Relaxed structures: amorphous SiO2/HfO2 with an oxide layer of 50% Be and 50% Nd

Each slab has the added oxide between SiO2 below and HfO2 above. Learned potentials melted, quenched and relaxed it. DFT then relaxed only its middle, for up to 12 steps.

A slab (Be4Hf24Nd4O106Si24), relaxed in r2SCAN:
162
Lattice="10.5 0 0 0 10.5 0 0 0 29" pbc="T T F"
O 8.34 2.939 5.423
O 9.342 5.638 5.663
O 2.795 9.296 5.854
O 4.373 0.968 6.011
O 0.444 3.66 6.021
O 0.24 7.899 5.987
Si 9.357 4.074 6.109
O 2.63 5.498 6.128
O 7.881 7.636 6.384
O 5.598 9.187 6.434
Si 9.432 7.019 6.53
O 2.979 3.093 6.628
O 5.832 3.13 6.552
Si 4.148 9.952 6.559
O 5.072 6.774 6.721
Si 1.552 8.604 6.726
Si 7.42 2.819 6.832
Si 1.805 4.212 6.753
Si 4.413 2.364 6.86
Si 6.339 7.835 6.998
Si 3.541 6.37 7.176
O 8.438 3.956 7.508
O 2.469 7.542 7.591
O 0.802 9.751 7.59
O 7.462 1.465 7.765
O 9.897 6.681 8.071
O 1.189 4.68 8.21
O 3.784 10.035 8.151
O 4.423 2.023 8.448
O 3.766 5.393 8.451
O 6.7 7.83 8.575
Si 0.62 0.262 8.829
O 9.77 1.144 8.816
O 1.883 1.278 8.83
Si 3.447 0.871 9.013
Si 0.252 5.694 9.071
Si 8.202 1.289 9.219
O 7.974 10.252 9.803
O 9.687 4.796 9.902
Si 4.064 5.788 10.006
Si 6.257 7.617 10.085
O 0.897 6.593 10.24
O 0.568 9.884 10.173
O 5.631 6.139 10.266
O 5.154 8.752 10.329
O 7.583 2.157 10.404
O 4.025 0.542 10.503
O 3.263 7.088 10.579
O 3.606 4.483 10.787
O 7.516 7.962 11.055
Si 7.798 9.559 11.243
Si 9.468 4.358 11.444
Si 1.869 7.104 11.416
Si 4.861 9.937 11.373
O 10.337 2.932 11.555
O 5.375 2.831 11.695
O 7.862 4.186 11.747
Si 0.345 9.783 11.749
O 2.552 2.402 11.796
Si 7.014 2.802 11.82
Si 3.86 3.362 11.906
O 6.46 10.228 11.954
O 1.167 8.424 12.119
O 9.209 9.621 12.155
Si 1.045 2.279 12.428
O 0.777 0.633 12.535
O 9.987 5.404 12.534
O 2.257 6.181 12.708
O 4.06 9.558 12.678
O 7.336 2.13 13.248
O 3.766 4.058 13.368
Si 3.323 5.551 13.776
O 1.001 2.933 13.895
O 4.699 6.322 14.15
Nd 0.054 5.305 14.628
Nd 5.067 9.542 14.647
O 7.014 7.972 14.74
Nd 9.078 9.291 14.952
O 7.195 4.452 15.107
O 2.364 5.549 15.098
Hf 7.383 2.365 15.269
Hf 6.338 6.201 15.286
O 8.89 1.043 15.374
O 3.263 0.257 15.527
O 0.793 9.752 15.56
O 5.763 1.262 15.721
Nd 0.734 1.555 15.708
O 3.309 8.094 15.766
O 9.851 7.268 15.923
Be 2.329 9.505 15.944
O 9.871 3.696 16.044
Be 2.785 6.676 16.027
O 5.658 6.476 17.147
Hf 4.251 0.967 17.178
O 5.319 9.515 17.225
O 2.354 2.091 17.337
O 8.023 9.203 17.27
O 7.583 2.754 17.42
O 2.886 6.279 17.513
O 8.353 5.912 17.725
O 2.757 9.581 17.665
Hf 9.323 7.778 17.801
Hf 4.167 7.963 17.846
O 4.761 2.83 17.899
Hf 9.194 3.962 17.869
O 10.195 2.065 18.397
O 10.254 9.935 18.484
Be 9.443 0.724 18.701
Be 4.281 4.009 18.717
O 0.5 4.504 18.715
O 0.523 7.512 18.834
Hf 6.778 9.59 18.862
O 5.573 0.752 18.981
Hf 1.558 2.567 19.044
Hf 6.496 2.599 19.088
Hf 1.764 5.997 19.122
Hf 6.764 6.125 19.051
Hf 1.515 9.445 19.175
O 5.554 4.543 19.344
O 5.626 7.876 19.269
O 8.109 0.743 19.497
O 2.934 4.188 19.507
O 2.405 0.789 19.646
O 8.047 4.178 19.615
O 2.922 7.802 19.609
O 8.13 7.79 19.553
O 1.627 2.53 21.235
O 6.878 2.53 21.226
O 1.628 6.029 21.237
O 6.879 6.029 21.226
O 1.627 9.531 21.236
O 6.878 9.531 21.226
O 4.153 2.525 21.431
O 9.405 2.527 21.426
O 4.153 6.024 21.429
O 9.406 6.027 21.424
O 4.152 9.525 21.431
O 9.404 9.525 21.427
Hf 3.039 0.776 21.723
Hf 8.292 0.776 21.711
Hf 3.039 4.275 21.722
Hf 8.292 4.276 21.71
Hf 3.041 7.775 21.721
Hf 8.292 7.775 21.71
Hf 0.374 2.525 22.819
Hf 5.629 2.524 22.813
Hf 0.374 6.025 22.818
Hf 5.628 6.024 22.812
Hf 0.375 9.524 22.819
Hf 5.629 9.524 22.813
O 1.669 0.779 23.195
O 4.482 0.774 23.244
O 6.922 0.778 23.183
O 9.728 0.775 23.239
O 1.669 4.276 23.194
O 4.481 4.275 23.244
O 6.921 4.277 23.181
O 9.728 4.277 23.24
O 1.669 7.778 23.192
O 4.481 7.774 23.244
O 6.921 7.777 23.18
O 9.727 7.774 23.241

A slab (Be4Hf24Nd4O106Si24), relaxed in r2SCAN:
162
Lattice="10.5 0 0 0 10.5 0 0 0 29" pbc="T T F"
O 6.88 1.986 5.501
O 9.453 3.037 5.491
O 0.9 5.006 5.595
O 8.8 5.603 5.716
O 7.811 8.13 5.737
O 8.746 0.333 5.875
O 3.539 5.602 5.893
O 6.226 5.941 5.995
Si 8.409 1.913 6.077
Si 9.922 4.499 6.111
O 1.839 7.519 6.105
O 4.389 0.881 6.154
O 4.967 3.49 6.2
Si 7.684 6.596 6.338
Si 5.539 1.998 6.424
Si 2.026 5.938 6.359
O 10.185 8.838 6.424
O 2.057 10.131 6.406
Si 4.941 5.082 6.511
Si 8.664 9.329 6.485
Si 1.22 8.806 6.848
Si 3.386 0.126 7.195
O 8.416 2.32 7.648
O 10.035 4.465 7.74
O 3.985 9.291 7.881
O 5.978 1.661 7.97
O 1.813 5.718 7.959
O 7.998 6.759 7.952
O 8.048 9.364 8.005
O 4.933 5.23 8.115
O 3.024 1.074 8.439
O 1.68 3.224 8.537
O 1.264 8.725 8.47
Si 0.859 4.606 8.654
O 5.887 7.891 8.664
Si 7.259 2.281 8.764
Si 7.469 8.053 8.804
Si 4.512 8.521 9.182
Si 2.794 2.372 9.344
Si 5.212 4.366 9.429
O 4.182 3.159 9.509
O 6.737 3.693 9.475
O 3.576 7.309 9.681
O 7.807 1.363 9.94
Si 0.674 9.017 9.942
O 9.724 9.752 9.865
O 0.364 5.031 10.111
O 7.873 7.874 10.367
O 4.821 9.401 10.525
Si 9.059 0.55 10.623
O 10.315 1.606 10.654
O 5.028 5.319 10.723
O 0.677 7.603 10.711
O 1.591 10.071 10.764
O 2.361 2.046 10.861
Si 3.866 6.443 11.021
Si 0.926 6.088 11.216
Si 1.192 1.05 11.36
O 2.502 5.708 11.386
O 8.508 0.219 12.049
Si 7.716 7.634 12.005
Si 4.979 8.97 12.11
Nd 7.64 3.906 12.248
O 4.337 7.415 12.235
O 7.205 6.126 12.342
O 6.528 8.662 12.502
O 0.22 5.805 12.584
O 0.901 0.92 12.919
O 9.02 7.874 12.931
O 4.29 9.986 13.089
O 6.332 3.868 13.931
O 9.001 4.243 13.938
Nd 9.478 10.019 13.909
Be 4.215 0.574 14.152
Be 1.771 0.689 14.165
Hf 9.807 6.082 14.3
O 2.998 1.474 14.444
Nd 5.771 6.117 14.616
O 8.227 1.568 14.853
O 1.163 10.042 15.01
O 5.293 0.994 15.146
O 8.044 6.301 15.311
O 3.589 5.295 15.363
O 10.222 7.938 15.439
O 0.887 5.442 15.455
O 2.364 7.687 15.505
O 8.012 9.386 15.465
Hf 7.866 3.448 15.592
Nd 3.973 2.93 15.933
Si 2.31 6.1 15.924
Si 1.118 8.688 15.881
Hf 6.947 0.495 15.976
O 5.995 7.788 16.25
O 6.082 4.407 16.372
O 9.461 3.89 16.567
Hf 8.06 7.758 16.701
O 7.114 2.073 17.205
O 2.113 3.244 17.493
O 2.061 6.049 17.549
O 1.045 8.995 17.472
Hf 0.366 4.635 17.743
O 6.717 9.807 17.676
O 3.748 9.898 17.689
O 9.947 6.548 18.047
O 4.516 6.551 18.023
Hf 5.107 8.485 18.042
O 7.288 6.375 18.06
O 4.766 2.661 18.229
Hf 5.691 4.957 18.263
O 9.077 8.808 18.418
Be 6.17 1.958 18.472
Be 0.011 8.028 18.457
Hf 2.312 9.677 19.036
O 9.502 4.271 19.156
Hf 2.901 2.962 19.309
Hf 2.928 6.322 19.414
Hf 7.696 9.857 19.421
O 4.034 4.665 19.513
O 1.987 1.098 19.61
Hf 8.572 5.837 19.551
O 3.605 8.236 19.582
O 6.647 1.073 19.655
O 1.525 4.609 19.672
O 1.061 8.025 19.69
O 6.444 8.352 19.705
O 6.87 4.616 19.779
O 10.075 2.846 21.323
O 4.826 2.851 21.331
O 10.074 6.35 21.323
O 4.826 6.351 21.33
O 4.827 9.854 21.331
O 10.076 9.851 21.327
O 2.106 2.853 21.518
O 7.355 2.853 21.524
O 2.106 6.351 21.523
O 7.355 6.354 21.53
O 2.107 9.85 21.521
O 7.357 9.856 21.525
Hf 0.992 1.101 21.804
Hf 6.241 1.104 21.814
Hf 0.993 4.599 21.805
Hf 6.243 4.603 21.815
Hf 0.993 8.101 21.806
Hf 6.244 8.105 21.813
Hf 3.577 2.851 22.914
Hf 8.831 2.851 22.912
Hf 3.58 6.35 22.915
Hf 8.833 6.351 22.914
Hf 3.579 9.851 22.913
Hf 8.83 9.853 22.913
O 2.434 1.103 23.33
O 4.877 1.101 23.29
O 7.686 1.104 23.338
O 10.129 1.102 23.283
O 2.434 4.601 23.335
O 4.878 4.602 23.289
O 7.688 4.602 23.341
O 10.129 4.599 23.28
O 2.435 8.102 23.336
O 4.877 8.101 23.286
O 7.687 8.107 23.34
O 10.129 8.096 23.282

A slab (Be4Hf24Nd4O106Si24), relaxed in r2SCAN:
162
Lattice="10.5 0 0 0 10.5 0 0 0 29" pbc="T T F"
O 8.882 0.385 5.301
O 0.942 1.291 5.394
O 3.593 0.827 5.528
O 0.524 9.231 5.523
O 6.196 0.616 5.613
O 0.556 6.672 5.755
Si 10.387 0.167 5.88
O 2.601 3.229 6.036
Si 7.65 1.052 6.146
Si 2.325 1.642 6.137
O 7.774 2.646 6.093
O 9.667 4.363 6.252
O 2.803 8.039 6.26
O 5.389 7.23 6.443
Si 1.197 8.036 6.376
Si 4.857 0.524 6.511
O 7.023 5.058 6.516
O 4.294 5.002 6.847
Si 0.125 5.529 6.821
Si 8.195 3.984 6.873
Si 5.708 5.776 7.104
Si 4.173 8.086 7.12
O 4.696 9.592 7.213
Si 2.924 4.26 7.251
O 10.269 0.291 7.491
O 1.544 5.079 7.481
O 7.701 0.554 7.698
O 2.305 1.253 7.74
O 4.858 1.587 7.769
O 9.619 6.216 7.915
O 0.794 8.129 7.973
O 8.791 8.791 8.395
Si 8.999 10.402 8.401
O 8.339 3.732 8.469
Si 3.509 1.893 8.646
O 3.883 7.493 8.614
O 3.242 3.494 8.656
O 5.988 5.991 8.692
Si 9.894 7.629 8.652
Si 5.143 7.075 9.55
O 5.954 8.481 9.773
O 9.239 0.457 9.898
Si 8.596 3.692 10.082
O 3.619 1.46 10.18
O 9.733 7.399 10.214
O 10.163 3.617 10.578
O 7.787 2.404 10.83
O 7.796 4.799 10.945
O 4.82 6.47 11.012
O 2.362 3.641 11.075
Si 8.344 0.864 11.173
Si 6.066 9.16 11.229
O 7.022 10.419 11.232
Si 3.455 2.471 11.464
O 0.786 5.737 11.51
Si 0.902 4.096 11.581
O 4.926 3.05 11.871
O 2.357 8.099 11.91
O 4.632 9.527 11.889
Nd 8.771 6.647 12.02
O 6.662 7.878 12.136
Hf 6.724 3.603 12.54
Si 5.47 6.723 12.512
Si 1.314 6.965 12.479
O 9.054 0.933 12.571
O 2.726 1.641 12.631
O 0.02 7.878 12.829
Si 3.572 8.687 12.802
O 6.108 5.391 13.069
O 0.807 3.684 13.16
O 4.325 7.388 13.389
O 8.527 4.404 13.651
O 1.823 6.266 13.807
O 3.102 9.563 14.09
O 6.669 2.465 14.214
Be 1.261 4.905 14.322
Hf 1.998 2.212 14.368
Nd 0.592 9.242 14.605
Be 4.204 0.036 14.701
O 8.679 9.398 14.704
Nd 8.695 1.29 14.76
O 8.82 6.783 14.754
O 6.432 7.521 14.81
O 0.481 1.049 14.853
O 3.828 1.52 15.008
O 2.393 4.041 15.024
Si 8.915 5.137 15.044
Si 7.87 8.077 15.176
O 5.625 10.325 15.239
O 0.005 5.084 15.397
Hf 5.605 1.987 15.938
O 0.861 7.764 16.187
O 8.032 4.683 16.346
O 3.894 6.102 16.25
Be 0.348 6.273 16.491
O 5.096 3.759 16.683
Nd 6.07 6.185 16.706
O 7.378 1.046 16.772
Hf 3.154 4.298 16.848
O 7.67 8.188 16.821
Hf 2.853 7.708 16.875
O 2.217 2.339 17.055
O 2.262 9.857 17.055
O 1.679 5.809 17.249
Hf 5.97 9.795 17.203
O 4.81 8.257 17.29
Be 3.059 0.817 17.484
O 4.697 0.823 17.471
O 9.701 2.632 17.744
O 9.737 6.253 17.795
O 9.681 9.728 17.921
Hf 8.701 4.354 18.495
Hf 8.669 1.02 18.562
Hf 8.766 7.966 18.593
Hf 1.196 2.588 18.835
O 7.297 6.151 18.846
O 2.603 7.757 18.824
Hf 1.139 9.726 18.837
O 2.769 4.289 18.869
O 7.195 9.715 18.908
O 2.601 0.869 18.995
O 7.419 2.741 19.011
Hf 1.044 6.133 19.127
O 0.11 4.344 19.347
O 0.137 0.946 19.391
O 0.153 7.947 19.448
O 4.725 6.146 20.09
O 4.707 9.634 20.118
O 4.728 2.631 20.155
O 8.168 0.864 20.585
O 8.207 4.506 20.579
O 8.152 7.932 20.572
Hf 3.763 0.9 20.697
O 2.227 2.666 20.718
Hf 3.781 4.369 20.694
O 2.284 6.123 20.748
Hf 3.763 7.897 20.687
O 2.215 9.558 20.697
Hf 6.67 2.648 20.964
Hf 6.669 6.151 20.963
Hf 6.67 9.649 20.967
O 5.78 0.898 21.589
O 10.255 2.639 21.62
O 5.781 4.399 21.582
O 10.254 6.144 21.623
O 5.779 7.899 21.59
O 10.254 9.643 21.632
Hf 9.192 0.896 22.336
Hf 9.194 4.397 22.324
Hf 9.192 7.897 22.332
O 2.832 0.895 22.51
O 2.834 4.399 22.508
O 2.836 7.897 22.52
Hf 1.506 2.644 22.557
Hf 1.507 6.145 22.559
Hf 1.507 9.642 22.562
O 7.978 2.646 22.683
O 7.976 6.141 22.679
O 7.975 9.643 22.689
O 0.466 0.897 23.405
O 0.467 4.392 23.396
O 0.465 7.891 23.404

A slab (Be4Hf24Nd4O106Si24), relaxed in r2SCAN:
162
Lattice="10.5 0 0 0 10.5 0 0 0 28" pbc="T T F"
O 8.595 2.858 5.01
O 0.786 3.398 5.186
O 10.207 0.818 5.274
O 5.875 2.416 5.331
O 2.65 5.409 5.348
O 3.262 2.797 5.484
O 1.741 9.798 5.55
Si 10.053 2.413 5.612
O 3.583 8.041 5.558
O 4.184 0.282 5.77
Si 7.246 3.088 5.911
Si 2.167 3.931 5.889
Si 4.482 1.883 6.015
O 9.866 8.601 5.968
O 5.073 6.066 6.122
Si 3.209 9.513 6.145
Si 0.245 10.005 6.084
O 7.181 4.684 6.193
Si 3.532 6.531 6.162
O 7.477 7.368 6.159
Si 6.567 6.095 6.696
Si 8.673 8.107 6.992
O 10.048 2.59 7.222
O 7.49 2.323 7.32
O 2.063 4.099 7.523
O 4.572 2.184 7.604
O 2.935 6.519 7.682
O 3.147 9.309 7.748
O 0.291 10.341 7.674
O 8.343 9.506 7.787
Si 8.811 2.454 8.242
O 6.499 6.269 8.317
O 8.938 7.068 8.261
Si 2.335 5.307 8.594
Si 9.527 10.202 8.684
O 8.95 1.137 9.136
Si 4.479 1.643 9.122
O 9.032 3.709 9.27
O 1.083 5.996 9.324
Si 7.671 6.831 9.289
O 4.554 0.047 9.423
Si 3.328 9.465 9.352
O 2.996 1.994 9.655
O 3.167 4.526 9.746
O 5.605 2.449 9.999
O 9.858 9.47 10.052
O 1.922 9.866 10.061
O 3.706 8.136 10.205
O 7.123 8.079 10.159
O 8.092 5.772 10.403
Si 9.068 4.55 10.649
Si 2.799 3.218 10.684
Si 1.087 6.247 10.929
Si 0.691 9.292 10.941
O 0.631 7.724 11.263
O 1.382 3.085 11.38
O 10.436 5.172 11.392
Si 5.484 2.98 11.537
O 2.586 6.135 11.559
Si 3.652 7.405 11.676
Si 6.659 8.105 11.723
O 5.291 7.077 11.809
O 3.917 3.1 11.867
O 8.693 3.598 11.897
O 6.22 4.34 12.005
O 6.581 9.676 12.126
O 0.668 9.995 12.367
O 6.446 1.977 12.466
O 9.371 1.368 12.756
Hf 0.014 3.014 12.819
Be 7.392 3.481 12.789
O 7.605 7.29 12.756
O 3.188 8.131 13.011
Si 6.114 0.417 13.111
O 4.536 0.444 13.22
Si 10.403 0.365 13.484
Hf 6.145 5.902 13.626
O 0.984 1.512 13.996
O 7.401 4.108 14.223
O 4.351 5.49 14.228
O 5.608 7.882 14.301
O 6.931 0.383 14.502
O 10.241 3.973 14.492
O 9.801 10.004 14.678
Nd 3.171 0.907 14.861
Hf 3.748 7.633 14.92
Nd 7.901 8.556 14.934
Be 3.245 4.733 15.094
O 2.761 3.28 15.189
O 9.554 6.945 15.234
Hf 8.899 5.186 15.438
O 7.073 6.281 15.454
O 2.489 6.067 15.704
O 2.817 9.204 15.671
Nd 6.882 2.23 16.068
Be 9.954 0.042 16.183
Nd 0.858 2.778 16.412
O 4.774 1.292 16.551
O 9.158 1.526 16.559
O 0.976 0.38 16.652
O 4.923 7.583 16.89
O 5.014 4.593 17.017
O 10.264 4.857 16.973
Be 1.891 9.604 16.983
O 8.853 9.494 17.079
O 7.754 4.312 17.177
Hf 6.281 6.08 17.331
Hf 1.398 6.148 17.369
O 0.911 8.146 17.456
O 2.11 4.148 17.9
O 3.116 9.902 18.14
O 6.972 1.228 18.21
O 8.101 6.668 18.214
Hf 9.621 8.175 18.431
Hf 4.815 0.88 18.459
Hf 8.922 0.97 18.517
Hf 3.88 4.562 18.65
Hf 9.103 4.745 18.648
O 2.863 6.504 18.637
Hf 4.038 8.196 18.618
O 9.85 2.803 18.919
O 4.829 2.791 19.142
O 5.312 6.231 19.146
O 10.477 6.245 19.104
O 5.45 9.598 19.164
O 10.122 9.929 19.218
O 3.914 1.05 20.778
O 9.164 1.056 20.772
O 3.91 4.554 20.775
O 9.159 4.556 20.773
O 9.162 8.048 20.775
O 3.913 8.054 20.778
O 1.19 1.049 20.974
O 6.442 1.05 20.965
O 1.188 4.551 20.978
O 6.437 4.55 20.966
O 1.19 8.044 20.977
O 6.439 8.051 20.966
Hf 0.075 2.8 21.259
Hf 5.324 2.8 21.256
Hf 0.073 6.297 21.265
Hf 5.323 6.3 21.255
Hf 0.077 9.797 21.259
Hf 5.323 9.801 21.26
Hf 2.661 1.048 22.363
Hf 7.911 1.05 22.355
Hf 2.662 4.548 22.364
Hf 7.908 4.55 22.357
Hf 2.661 8.047 22.365
Hf 7.908 8.049 22.357
O 3.954 2.799 22.729
O 9.202 2.802 22.728
O 3.957 6.3 22.732
O 9.203 6.299 22.737
O 3.954 9.802 22.735
O 9.203 9.803 22.726
O 1.512 2.799 22.79
O 6.761 2.8 22.783
O 1.514 6.297 22.796
O 6.761 6.301 22.781
O 1.512 9.796 22.788
O 6.762 9.801 22.783

A slab (Be4Hf24Nd4O106Si24), relaxed in r2SCAN:
162
Lattice="10.5 0 0 0 10.5 0 0 0 28" pbc="T T F"
O 2.804 2.815 5.02
O 8.186 3.61 5.001
O 4.209 0.537 5.231
O 5.684 2.677 5.167
O 0.268 4.088 5.341
O 9.304 6.249 5.258
O 7.726 0.898 5.385
O 0.856 7.983 5.442
Si 4.201 2.12 5.593
Si 7.235 2.443 5.676
Si 9.264 4.665 5.674
O 8.827 8.846 5.684
O 6.186 9.282 5.663
O 3.549 8.567 5.751
Si 1.425 3.113 5.912
Si 9.853 7.605 5.994
Si 4.667 9.713 6.051
Si 7.643 9.903 6.077
O 0.707 1.694 6.305
Si 2.077 8.446 6.426
O 1.689 9.894 7.031
O 4.124 2.274 7.199
O 8.797 4.752 7.229
O 7.365 2.613 7.298
O 1.978 3.761 7.297
Si 0.971 0.713 7.588
O 10.065 7.369 7.62
O 4.688 10.034 7.64
O 2.145 7.383 7.659
O 7.71 10.076 7.687
Si 2.926 2.761 8.166
Si 7.881 3.848 8.216
O 10.11 0.345 8.351
O 1.993 1.491 8.595
Si 0.854 7.152 8.623
Si 8.718 10.279 8.892
O 6.639 4.57 8.974
Si 4.603 9.8 9.208
O 0.838 5.747 9.303
O 8.89 3.356 9.406
O 4.086 8.325 9.533
O 3.638 3.045 9.644
O 8.91 8.951 9.828
O 6.096 9.809 9.805
O 8.08 0.889 9.869
O 0.845 8.277 9.92
O 3.831 0.458 10.038
Si 6.436 5.046 10.54
O 6.103 6.65 10.47
Si 6.803 0.428 10.698
Si 4.21 1.904 10.692
Si 4.668 7.392 10.724
O 3.548 6.252 10.843
Si 10.16 8.919 10.865
O 5.844 1.737 10.966
Si 9.034 3.657 11.003
O 7.811 4.69 11.338
O 5.272 4.324 11.394
O 10.402 4.218 11.533
Nd 1.216 5.925 11.472
O 10.099 10.349 11.598
Be 4.009 5.057 11.711
O 8.861 2.245 11.915
O 4.83 8.28 12.094
O 7.046 10.207 12.13
O 1.086 1.729 12.157
O 3.63 1.96 12.236
O 10.209 7.912 12.161
Si 10.065 1.254 12.418
Be 5.864 9.289 12.636
Si 2.371 1.105 12.928
O 3.024 5.043 12.86
O 2.656 10.047 12.891
Be 3.834 9.151 13.413
Nd 6.368 1.351 13.764
Si 10.37 7.774 13.816
O 5.184 9.944 13.823
O 0.844 6.498 13.865
O 9.791 1.121 14.03
O 8.846 7.49 14.287
O 2.062 1.556 14.506
Hf 2.785 5.973 14.545
O 3.286 8.036 14.523
O 0.547 8.892 14.775
O 1.637 4.362 15.064
O 4.823 1.955 15.285
O 4.163 4.768 15.382
Hf 3.09 3.017 15.546
O 6.975 6.054 15.619
Si 8.056 7.21 15.667
O 7.117 0.914 15.833
Hf 0.121 1.355 15.826
Hf 2.136 8.709 16.019
O 7.385 8.625 16.204
O 1.848 6.797 16.554
Be 7.77 10.236 16.667
O 9.511 2.894 16.768
Nd 0.35 4.926 16.754
O 9.21 6.74 16.795
O 1.315 10.47 16.781
O 9.354 0.043 16.931
O 1.575 2.637 16.944
O 4.111 9.897 16.935
Hf 5.588 1.372 17.122
Nd 5.616 4.984 17.112
O 4.322 6.991 17.137
O 4.074 3.03 17.37
Hf 5.683 8.493 17.503
O 6.76 2.9 17.906
O 6.596 10.254 17.942
O 6.765 6.962 18.365
O 1.836 8.649 18.421
Hf 0.1 10.185 18.49
Hf 8.603 2.93 18.55
O 1.817 4.857 18.566
Hf 3.01 6.578 18.621
Hf 2.647 2.911 18.743
Hf 8.623 6.811 18.742
Hf 3.2 10.158 18.763
O 9.277 4.855 18.946
O 1.716 1.052 19.072
O 4.349 1.337 19.121
O 9.608 1.363 19.216
O 4.332 5.117 19.162
O 4.418 8.469 19.219
O 9.673 8.453 19.161
O 3.118 3.14 20.832
O 8.369 3.148 20.835
O 3.124 6.646 20.831
O 8.372 6.645 20.837
O 8.373 10.145 20.836
O 3.122 10.152 20.835
O 0.397 3.146 21.031
O 5.647 3.143 21.029
O 0.399 6.644 21.025
O 5.649 6.646 21.032
O 0.399 10.145 21.033
O 5.651 10.146 21.026
Hf 4.532 1.394 21.319
Hf 9.785 1.395 21.319
Hf 4.536 4.894 21.315
Hf 9.783 4.895 21.32
Hf 4.537 8.396 21.317
Hf 9.785 8.394 21.32
Hf 1.87 3.144 22.419
Hf 7.118 3.144 22.419
Hf 1.871 6.643 22.414
Hf 7.122 6.644 22.422
Hf 1.871 10.145 22.421
Hf 7.12 10.145 22.419
O 0.722 1.395 22.847
O 3.164 1.396 22.795
O 5.971 1.394 22.845
O 8.412 1.397 22.79
O 0.724 4.897 22.844
O 3.165 4.894 22.785
O 5.973 4.895 22.844
O 8.415 4.896 22.794
O 0.724 8.392 22.845
O 3.165 8.397 22.787
O 5.974 8.398 22.847
O 8.415 8.395 22.793

A slab (Be4Hf24Nd4O106Si24), relaxed in r2SCAN:
162
Lattice="10.5 0 0 0 10.5 0 0 0 29" pbc="T T F"
O 7.322 1.73 5.479
O 6.641 9.567 5.559
O 9.236 10.458 5.587
O 7.495 7.1 5.745
O 0.609 8.67 5.704
O 7.77 4.581 5.796
O 1.306 0.767 5.947
Si 7.697 0.242 6.031
O 10.034 6.24 6.01
O 4.83 7.526 6.146
O 2.22 6.694 6.204
Si 0.179 10.134 6.242
Si 6.352 8.117 6.29
O 3.028 2.708 6.418
Si 7.357 3.101 6.385
Si 8.454 5.959 6.387
O 4.219 4.967 6.507
Si 0.727 7.261 6.504
Si 3.73 6.478 6.771
O 5.844 3.1 7.003
Si 1.938 1.7 7.119
Si 4.263 3.494 7.173
O 8.655 2.882 7.314
O 7.672 0.173 7.665
O 0.671 2.4 7.92
O 6.643 8.289 7.873
O 0.143 10.117 7.872
O 8.443 6.073 8.02
O 0.541 7.594 8.105
O 2.887 0.908 8.206
O 3.634 6.554 8.368
Si 9.725 2.888 8.501
Si 7.491 9.409 8.674
O 3.903 3.24 8.766
Si 0.024 8.908 8.953
O 10.012 4.357 9.136
O 8.914 8.816 9.114
Si 9.493 5.842 9.192
Si 3.608 1.755 9.404
O 5.677 5.147 9.567
O 9.133 1.969 9.67
O 5.218 1.413 9.75
Si 4.361 6.037 9.798
O 6.719 9.771 10.04
O 3.942 9.78 10.211
O 9.711 6.743 10.402
O 0.702 9.256 10.355
Si 5.357 10.455 10.537
O 2.721 1.652 10.726
O 3.191 5.233 10.685
O 4.786 7.27 10.79
Nd 6.384 3.404 10.895
Si 9.072 1.884 11.329
O 9.394 3.427 11.725
O 10.148 0.745 11.752
O 7.611 1.449 11.781
Si 10.451 9.667 11.797
Hf 2.911 10.471 11.846
Be 9.354 7.139 11.904
O 5.156 0.237 12.135
O 4.716 3.641 12.242
Si 3.437 4.657 12.203
O 9.247 8.698 12.178
Si 4.664 7.471 12.409
O 3.405 8.508 12.664
O 7.276 4.328 12.831
O 9.256 5.983 12.78
O 1.239 9.567 12.762
Si 8.91 4.449 12.972
O 4.126 6.003 13.006
O 2.316 3.939 13.064
O 5.974 8.006 13.132
Be 2.024 8.278 13.288
O 3.195 1.022 13.504
Be 4.715 0.844 13.565
Nd 7.339 9.829 13.836
O 1.367 7.208 14.042
O 9.559 3.859 14.296
Nd 5.674 4.669 14.463
O 5.676 0.603 14.65
Hf 2.37 2.619 14.683
O 0.422 1.537 14.845
O 9.607 8.138 15.212
O 4.316 2.976 15.29
O 8.087 1.072 15.416
Si 0.686 7.683 15.404
O 7.258 3.458 15.684
O 1.623 4.102 15.75
Hf 9.203 2.671 15.819
O 7.243 8.71 15.973
O 1.44 9.016 15.95
O 6.502 6.112 16.055
Hf 6.172 1.741 16.298
Hf 0.805 0.408 16.391
O 2.361 1.539 16.547
O 0.622 6.45 16.489
Be 6.263 7.573 16.454
Si 8.751 8.503 16.566
Si 1.673 5.267 16.83
O 3.154 5.882 17.024
O 9.447 9.851 17.164
O 4.72 0.881 17.398
O 10.157 1.676 17.512
O 9.015 4.055 17.521
Hf 7.137 4.866 17.509
O 5.704 3.551 17.61
O 5.327 7.83 17.629
O 8.841 7.413 17.735
Nd 3.563 3.026 17.954
O 7.124 1.23 18.115
O 1.383 4.429 18.248
Hf 3.478 7.361 18.433
O 1.589 7.841 18.709
Hf 8.784 0.426 18.862
O 6.998 5.96 19.103
Hf 5.388 0.377 19.19
Hf 10.189 3.845 19.161
Hf 10.289 7.52 19.247
O 7.071 9.519 19.345
Hf 6.23 7.696 19.51
O 4.377 9.082 19.634
O 4.205 6.157 19.68
O 4.222 1.942 19.76
O 9.292 2.172 19.799
O 9.68 5.653 19.751
O 9.597 9.271 19.785
O 0.249 0.456 21.409
O 5.498 0.456 21.399
O 0.247 3.954 21.406
O 5.496 3.959 21.399
O 0.249 7.46 21.405
O 5.497 7.455 21.397
O 2.97 0.459 21.591
O 8.223 0.457 21.599
O 2.966 3.957 21.591
O 8.221 3.958 21.599
O 2.971 7.457 21.599
O 8.219 7.46 21.593
Hf 4.086 2.209 21.878
Hf 9.338 2.208 21.89
Hf 4.084 5.706 21.88
Hf 9.334 5.71 21.884
Hf 4.087 9.209 21.878
Hf 9.338 9.207 21.889
Hf 1.505 0.456 22.99
Hf 6.75 0.455 22.985
Hf 1.5 3.955 22.988
Hf 6.747 3.957 22.985
Hf 1.5 7.457 22.989
Hf 6.747 7.456 22.984
O 0.206 2.208 23.366
O 2.65 2.207 23.407
O 5.454 2.209 23.352
O 7.895 2.207 23.411
O 0.202 5.711 23.357
O 2.645 5.703 23.409
O 5.45 5.707 23.356
O 7.892 5.709 23.408
O 0.208 9.206 23.364
O 2.651 9.21 23.408
O 5.455 9.208 23.353
O 7.896 9.205 23.412
